Relaxed surfaces of AlNiSi (F-43m)

Miller indices refer to the conventional cell with roughly a = 5.5 Å. A slab's termination, or an adsorbate's site, needn't be the most stable one. Unless it was free, the lattice is the bulk crystal's, which may come from another functional.

A (111) slab (3 Al, 3 Ni and 3 Si atoms), relaxed in RPBE with the first 5 atoms held:
9
Lattice="3.9339 0 0 -1.967 3.4069 0 0 0 22.01" pbc="T T F"
Al 0 2.271 5.835
Ni 1.967 1.136 6.573
Si 0 0 7.305
Al 1.967 1.136 8.952
Ni 0 0 9.755
Si 0 2.271 10.558
Al 0 0 12.17
Ni 0 2.271 12.995
Si 1.967 1.136 13.579

A (111) slab with H added as an adsorbate (9 Al, 1 H, 9 Ni and 9 Si atoms), relaxed in RPBE with the first 15 atoms held:
28
Lattice="0 6.8137 0 -5.9009 3.4069 0 0 0 22.01" pbc="T T F"
Si -1.967 1.136 5.932
Si -3.934 4.542 5.932
Si 0 4.542 5.932
Ni -3.934 2.271 6.515
Ni 0 2.271 6.515
Ni -1.967 5.678 6.515
Al 0 0 7.34
Al -1.967 3.407 7.34
Al -3.934 6.814 7.34
Si -3.934 2.271 8.952
Si 0 2.271 8.952
Si -1.967 5.678 8.952
Ni 0 0 9.755
Ni -1.967 3.407 9.755
Ni -3.934 6.814 9.755
Al 0 4.547 10.458
Al -1.971 7.947 10.458
Al -3.933 4.542 10.554
Si -5.887 3.4 12.134
Si -3.921 6.805 12.134
Si -1.976 3.412 12.168
Ni -1.945 1.135 12.865
Ni -5.889 7.93 12.865
Ni -3.923 4.536 13.042
Al -5.895 5.675 13.624
Al -1.927 5.694 13.556
Al -3.928 9.042 13.556
H -4.474 4.854 14.526

A (111) slab with H added as an adsorbate (9 Al, 1 H, 9 Ni and 9 Si atoms), relaxed in RPBE with the first 15 atoms held:
28
Lattice="0 6.8137 0 -5.9009 3.4069 0 0 0 22.01" pbc="T T F"
Al -3.934 2.271 5.835
Al 0 2.271 5.835
Al -1.967 5.678 5.835
Ni -1.967 1.136 6.573
Ni -3.934 4.542 6.573
Ni 0 4.542 6.573
Si 0 0 7.305
Si -1.967 3.407 7.305
Si -3.934 6.814 7.305
Al -1.967 1.136 8.952
Al -3.934 4.542 8.952
Al 0 4.542 8.952
Ni 0 0 9.755
Ni -1.967 3.407 9.755
Ni -3.934 6.814 9.755
Si -0.004 2.273 10.465
Si -1.963 5.68 10.465
Si -3.934 9.081 10.465
Al -5.859 3.431 12.166
Al -2.009 3.431 12.166
Al -3.934 6.765 12.166
Ni -0.032 2.289 12.902
Ni -1.935 5.696 12.902
Ni -3.934 9.049 12.902
Si -1.967 1.136 13.45
Si 0 4.542 13.45
Si -3.934 4.542 13.612
H -3.934 4.542 15.118
